Relaxed structures: Fm-3m NaBr(100) on P21/m ZrSe3(001)

6 cells of NaBr(100) on 5 of ZrSe3(001), with [01-3] along [120]; the film is strained by +1.0% and −3.0% in the plane and +0.6% along its normal. The learned potential PET-MAD placed the film on the substrate, for up to three pairs of terminations. DFT then relaxed up to 6 Å on each side of the interface, with the rest of the substrate held and the rest of the film rigid, and the same atoms of each slab alone.

The interface (42 Br, 42 Na, 90 Se and 30 Zr atoms), relaxed in r2SCAN+rVV10:
204
Lattice="-7.522 5.4177 0 -3.761 -10.8353 0 0 0 60.48" pbc="T T F"
Se -6.589 -8.68 7.029
Se -10.341 -5.603 7.004
Se -6.58 -5.603 7.004
Se -2.819 -5.603 7.004
Se -10.35 -3.263 7.029
Se -6.589 -3.263 7.029
Se -2.828 -3.263 7.029
Se -6.58 -0.185 7.004
Se -2.819 -0.185 7.004
Se -6.589 2.155 7.029
Zr -4.704 -9.857 8.649
Zr -8.465 -4.44 8.649
Zr -4.704 -4.44 8.649
Zr -8.465 0.978 8.649
Zr -4.704 0.978 8.649
Se -8.462 -7.146 9.636
Se -4.701 -7.146 9.636
Se -8.462 -1.728 9.636
Se -4.701 -1.728 9.636
Se -0.94 -1.728 9.636
Se -10.344 -4.44 10.632
Se -6.583 -4.44 10.632
Se -2.822 -4.44 10.632
Se -6.583 0.977 10.632
Se -2.822 0.977 10.632
Zr -6.582 -7.147 11.618
Zr -2.821 -7.147 11.618
Zr -6.582 -1.729 11.618
Zr -2.821 -1.729 11.618
Zr -6.582 3.689 11.618
Se -4.701 -8.345 13.222
Se -8.462 -2.928 13.222
Se -4.701 -2.928 13.222
Se -8.462 2.49 13.222
Se -4.701 2.49 13.222
Se -8.462 -5.992 13.28
Se -4.701 -5.992 13.28
Se -8.462 -0.574 13.28
Se -4.701 -0.574 13.28
Se -0.94 -0.574 13.28
Se -6.582 -7.425 16.516
Se -2.821 -7.425 16.516
Se -10.343 -4.362 16.459
Se -6.582 -4.361 16.459
Se -2.821 -4.362 16.459
Se -6.582 -2.008 16.516
Se -2.821 -2.008 16.516
Se -6.582 1.056 16.459
Se -2.821 1.056 16.459
Se -6.582 3.41 16.516
Zr -4.701 -8.624 18.121
Zr -8.462 -3.206 18.121
Zr -4.701 -3.206 18.121
Zr -8.462 2.211 18.121
Zr -4.701 2.211 18.121
Se -8.462 -5.911 19.093
Se -4.701 -5.911 19.093
Se -8.462 -0.493 19.093
Se -4.701 -0.493 19.093
Se -0.94 -0.493 19.093
Se -6.582 -8.626 20.109
Se -10.343 -3.208 20.109
Se -6.582 -3.208 20.109
Se -2.821 -3.208 20.109
Se -6.582 2.209 20.109
Zr -10.343 -5.913 21.082
Zr -6.582 -5.913 21.082
Zr -2.821 -5.913 21.082
Zr -6.582 -0.495 21.082
Zr -2.821 -0.495 21.082
Se -8.462 -7.112 22.686
Se -4.701 -7.112 22.686
Se -8.462 -4.758 22.744
Se -4.701 -4.758 22.744
Se -8.462 -1.694 22.686
Se -4.701 -1.694 22.686
Se -0.94 -1.694 22.686
Se -8.462 0.66 22.744
Se -4.701 0.66 22.744
Se -0.94 0.66 22.744
Se -6.582 -8.545 25.923
Se -10.343 -3.128 25.923
Se -6.582 -3.128 25.923
Se -2.821 -3.128 25.923
Se -6.582 2.29 25.923
Se -6.582 -6.191 25.98
Se -2.821 -6.191 25.98
Se -6.582 -0.774 25.98
Se -2.821 -0.774 25.98
Se -6.582 4.644 25.98
Zr -8.462 -7.39 27.585
Zr -4.701 -7.39 27.585
Zr -8.462 -1.972 27.585
Zr -4.701 -1.972 27.585
Zr -0.94 -1.972 27.585
Se -8.463 0.733 28.539
Se -4.697 0.743 28.544
Se -4.698 -10.1 28.558
Se -8.465 -4.681 28.563
Se -4.705 -4.672 28.551
Se -6.587 -7.392 29.571
Se -2.816 -7.391 29.569
Se -6.584 -1.975 29.571
Se -2.822 -1.973 29.567
Se -6.578 3.446 29.572
Zr -6.578 -4.671 30.545
Zr -2.814 -4.67 30.53
Zr -6.583 0.733 30.522
Zr -2.828 0.723 30.54
Zr -10.347 -4.683 30.552
Se -4.683 -5.882 32.095
Se -4.72 -0.477 32.107
Se -8.447 1.946 32.093
Se -4.728 -8.917 32.152
Se -8.447 -5.85 32.182
Se -8.475 -3.498 32.169
Se -4.693 -3.539 32.247
Se -8.472 -0.398 32.205
Se -0.938 -0.428 32.226
Se -4.7 1.869 32.195
Br -3.452 -9.266 35.611
Br -5.389 -5.671 35.646
Br -1.626 -3.858 35.648
Br -7.218 -2.041 35.571
Br -3.464 -0.234 35.596
Br -5.391 3.367 35.629
Na -6.302 -8.372 35.697
Na -2.533 -6.564 35.697
Na -8.183 -4.756 35.699
Na -4.426 -2.954 35.672
Na -0.665 -1.139 35.68
Na -6.303 0.662 35.715
Na -3.485 -9.273 38.589
Br -6.309 -8.372 38.611
Br -2.543 -6.565 38.611
Na -5.368 -5.662 38.6
Br -8.188 -4.755 38.613
Na -1.611 -3.852 38.602
Br -4.431 -2.95 38.604
Na -7.245 -2.05 38.575
Br -0.668 -1.143 38.608
Na -3.485 -0.246 38.584
Br -6.308 0.658 38.616
Na -5.37 3.371 38.592
Br -3.49 -9.271 41.566
Na -6.31 -8.368 41.566
Na -2.549 -6.562 41.566
Br -5.37 -5.659 41.566
Na -8.191 -4.756 41.566
Br -1.609 -3.853 41.566
Na -4.43 -2.95 41.566
Br -7.251 -2.047 41.566
Na -0.669 -1.145 41.566
Br -3.49 -0.242 41.566
Na -6.31 0.661 41.566
Br -5.37 3.37 41.566
Na -3.49 -9.271 44.53
Br -6.31 -8.368 44.53
Br -2.549 -6.562 44.53
Na -5.37 -5.659 44.53
Br -8.191 -4.756 44.53
Na -1.609 -3.853 44.53
Br -4.43 -2.95 44.53
Na -7.251 -2.047 44.53
Br -0.669 -1.145 44.53
Na -3.49 -0.242 44.53
Br -6.31 0.661 44.53
Na -5.37 3.37 44.53
Br -3.49 -9.271 47.494
Na -6.31 -8.368 47.494
Na -2.549 -6.562 47.494
Br -5.37 -5.659 47.494
Na -8.191 -4.756 47.494
Br -1.609 -3.853 47.494
Na -4.43 -2.95 47.494
Br -7.251 -2.047 47.494
Na -0.669 -1.145 47.494
Br -3.49 -0.242 47.494
Na -6.31 0.661 47.494
Br -5.37 3.37 47.494
Br -6.307 -8.368 50.44
Br -2.546 -6.563 50.44
Br -8.188 -4.757 50.44
Br -4.427 -2.951 50.44
Br -0.666 -1.145 50.44
Br -6.307 0.661 50.44
Na -3.477 -9.269 50.476
Na -5.358 -5.657 50.476
Na -1.597 -3.851 50.476
Na -7.238 -2.045 50.476
Na -3.477 -0.239 50.476
Na -5.358 3.372 50.476
Na -6.302 -8.37 53.348
Na -2.541 -6.564 53.348
Na -8.183 -4.758 53.348
Na -4.422 -2.952 53.348
Na -0.661 -1.147 53.348
Na -6.302 0.659 53.348
Br -3.483 -9.275 53.486
Br -5.363 -5.663 53.486
Br -1.602 -3.857 53.486
Br -7.244 -2.051 53.486
Br -3.483 -0.245 53.486
Br -5.363 3.367 53.486

The strained slab of Fm-3m NaBr(100) alone (42 Br and 42 Na atoms), relaxed in r2SCAN+rVV10:
84
Lattice="-7.522 5.4177 0 -3.761 -10.8353 0 0 0 32" pbc="T T F"
Br -3.48 -9.27 7.049
Br -1.607 -3.85 7.045
Br -7.241 -2.046 7.045
Br -3.483 -0.241 7.047
Br -5.362 3.371 7.048
Br -5.364 -5.658 7.05
Na -6.299 -8.367 7.185
Na -2.542 -6.56 7.187
Na -8.181 -4.755 7.184
Na -4.412 -2.951 7.184
Na -0.66 -1.141 7.188
Na -6.302 0.665 7.186
Na -3.485 -9.27 10.045
Na -5.369 -5.659 10.048
Na -1.609 -3.851 10.047
Na -7.245 -2.044 10.036
Na -3.487 -0.242 10.045
Na -5.367 3.376 10.045
Br -6.311 -8.368 10.088
Br -2.549 -6.561 10.088
Br -8.193 -4.751 10.088
Br -4.43 -2.95 10.088
Br -0.668 -1.144 10.088
Br -6.31 0.664 10.087
Br -3.495 -9.27 13.035
Na -6.316 -8.367 13.035
Na -2.554 -6.561 13.035
Br -5.375 -5.658 13.035
Na -8.196 -4.755 13.035
Br -1.614 -3.852 13.035
Na -4.435 -2.949 13.035
Br -7.256 -2.046 13.035
Na -0.674 -1.143 13.035
Br -3.495 -0.24 13.035
Na -6.316 0.662 13.035
Br -5.375 3.371 13.035
Na -3.495 -9.27 15.999
Br -6.316 -8.367 15.999
Br -2.554 -6.561 15.999
Na -5.375 -5.658 15.999
Br -8.196 -4.755 15.999
Na -1.614 -3.852 15.999
Br -4.435 -2.949 15.999
Na -7.256 -2.046 15.999
Br -0.674 -1.143 15.999
Na -3.495 -0.24 15.999
Br -6.316 0.662 15.999
Na -5.375 3.371 15.999
Br -3.495 -9.27 18.963
Na -6.316 -8.367 18.963
Na -2.554 -6.561 18.963
Br -5.375 -5.658 18.963
Na -8.196 -4.755 18.963
Br -1.614 -3.852 18.963
Na -4.435 -2.949 18.963
Br -7.256 -2.046 18.963
Na -0.674 -1.143 18.963
Br -3.495 -0.24 18.963
Na -6.316 0.662 18.963
Br -5.375 3.371 18.963
Na -3.483 -9.268 21.945
Br -6.312 -8.367 21.909
Br -2.551 -6.562 21.909
Na -5.363 -5.656 21.945
Br -8.193 -4.756 21.909
Na -1.602 -3.85 21.945
Br -4.432 -2.95 21.909
Na -7.244 -2.044 21.945
Br -0.671 -1.144 21.909
Na -3.483 -0.238 21.945
Br -6.312 0.662 21.909
Na -5.363 3.374 21.945
Na -6.307 -8.369 24.817
Na -2.546 -6.563 24.817
Na -8.188 -4.757 24.817
Na -4.427 -2.951 24.817
Na -0.666 -1.146 24.817
Na -6.307 0.66 24.817
Br -3.488 -9.274 24.956
Br -5.369 -5.662 24.956
Br -1.608 -3.856 24.956
Br -7.249 -2.05 24.956
Br -3.488 -0.244 24.956
Br -5.369 3.368 24.956
